Relaxed surfaces of V3Mn11Nb4 (P4/mmm)

Miller indices refer to the conventional cell with roughly a = 3.0 Å, c = 29.7 Å. A slab's termination, or an adsorbate's site, needn't be the most stable one. Unless it was free, the lattice is the bulk crystal's, which may come from another functional.

A (001) slab (11 Mn, 4 Nb and 3 V atoms, net moment 0.7 μB), relaxed in r2SCAN with the first 11 atoms held:
18
Lattice="2.9427 0 0 0 2.9427 0 0 0 43.8409" pbc="T T F"
Mn 1.471 1.471 12.247
Nb 0 0 14.162
Mn 1.471 1.471 16.127
Mn 0 0 17.737
V 1.471 1.471 19.259
Mn 0 0 20.78
Mn 1.471 1.471 22.392
Nb 0 0 24.35
Mn 1.471 1.471 26.289
Nb 0 0 28.228
Mn 1.471 1.471 30.186
Nb 0 0 7.507
Mn 1.471 1.471 9.306
V 0 0 10.776
Mn 0 0 31.803
V 1.471 1.471 33.324
Mn 0 0 34.836
Mn 1.471 1.471 36.451

A (001) slab (11 Mn, 4 Nb and 3 V atoms, net moment 0.4 μB), relaxed in r2SCAN with the first 11 atoms held:
18
Lattice="2.9427 0 0 0 2.9427 0 0 0 43.8491" pbc="T T F"
Mn 1.471 1.471 13.226
Mn 0 0 14.838
V 1.471 1.471 16.359
Mn 0 0 17.881
Mn 1.471 1.471 19.491
Nb 0 0 21.457
Mn 1.471 1.471 23.371
V 0 0 24.843
Mn 1.471 1.471 26.314
Nb 0 0 28.228
Mn 1.471 1.471 30.194
Nb 0 0 7.521
Mn 1.471 1.471 9.359
Nb 0 0 11.278
Mn 0 0 31.809
V 1.471 1.471 33.333
Mn 0 0 34.844
Mn 1.471 1.471 36.46

A (1 0 10) slab (55 Mn, 20 Nb and 15 V atoms, net moment 7.8 μB), relaxed in r2SCAN:
90
Lattice="2.9427 0 0 0 40.7931 0 0 0 24.3165" pbc="T T F"
Mn 0 5.832 7.237
V 1.471 3.694 7.385
Mn 1.471 8.062 7.357
Mn 0 1.492 7.529
Mn 0 24.125 7.5
V 1.471 21.993 7.628
Mn 1.471 26.332 7.599
V 0 33.232 7.6
Mn 1.471 35.32 7.635
Mn 1.471 39.989 7.743
Mn 1.471 12.764 7.801
Mn 0 19.792 7.789
Nb 0 10.43 7.879
Nb 0 28.71 7.913
Mn 1.471 31.057 7.853
Mn 1.471 17.501 8.007
Nb 0 37.632 8.005
Nb 0 15.142 8.277
Mn 1.471 5.967 9.416
Mn 0 3.794 9.458
V 1.471 1.645 9.629
Mn 0 22.103 9.693
Mn 1.471 24.295 9.692
Mn 1.471 33.308 9.707
Nb 0 8.412 9.772
V 1.471 19.961 9.884
V 0 31.26 9.904
Mn 0 40.289 9.898
Nb 0 26.748 9.995
Nb 0 35.702 10.033
Mn 1.471 10.826 10.142
Mn 1.471 29.165 10.135
Nb 0 13.22 10.241
Mn 0 17.813 10.159
Mn 1.471 38.151 10.267
Mn 1.471 15.683 10.521
Mn 1.471 4.038 11.641
Mn 0 1.835 11.688
Nb 0 6.476 11.834
Mn 0 20.171 11.945
Mn 1.471 22.372 11.87
Mn 1.471 31.42 11.971
V 1.471 40.564 12.028
Nb 0 24.825 12.145
Mn 1.471 8.933 12.158
V 0 29.33 12.158
Nb 0 33.835 12.171
V 1.471 18.096 12.288
Mn 1.471 27.24 12.346
Mn 1.471 36.289 12.446
Mn 0 38.489 12.371
Nb 0 11.391 12.482
Mn 0 16.032 12.628
Mn 1.471 13.829 12.675
Mn 1.471 2.184 13.795
Mn 1.471 20.509 14.049
Nb 0 4.647 14.075
Mn 0 0.054 14.158
Mn 1.471 7.041 14.174
Mn 1.471 29.495 14.182
Nb 0 22.958 14.283
Nb 0 31.912 14.321
Mn 0 18.371 14.418
V 0 27.4 14.412
V 1.471 38.699 14.432
Nb 0 9.455 14.544
Mn 1.471 25.352 14.609
Mn 1.471 34.365 14.625
Mn 0 36.557 14.623
V 1.471 16.222 14.687
Mn 1.471 11.9 14.9
Mn 0 14.073 14.859
Nb 0 2.725 16.039
Mn 1.471 0.366 16.309
Nb 0 21.028 16.311
Nb 0 7.437 16.437
Nb 0 29.95 16.403
Mn 1.471 5.103 16.515
Mn 1.471 27.603 16.463
Mn 0 38.868 16.528
Mn 1.471 18.671 16.573
Mn 1.471 23.34 16.682
V 0 25.428 16.716
Mn 1.471 32.328 16.718
V 1.471 36.667 16.688
Mn 0 16.375 16.787
Mn 0 34.535 16.816
V 1.471 14.173 16.931
Mn 1.471 9.805 16.959
Mn 0 12.035 17.079
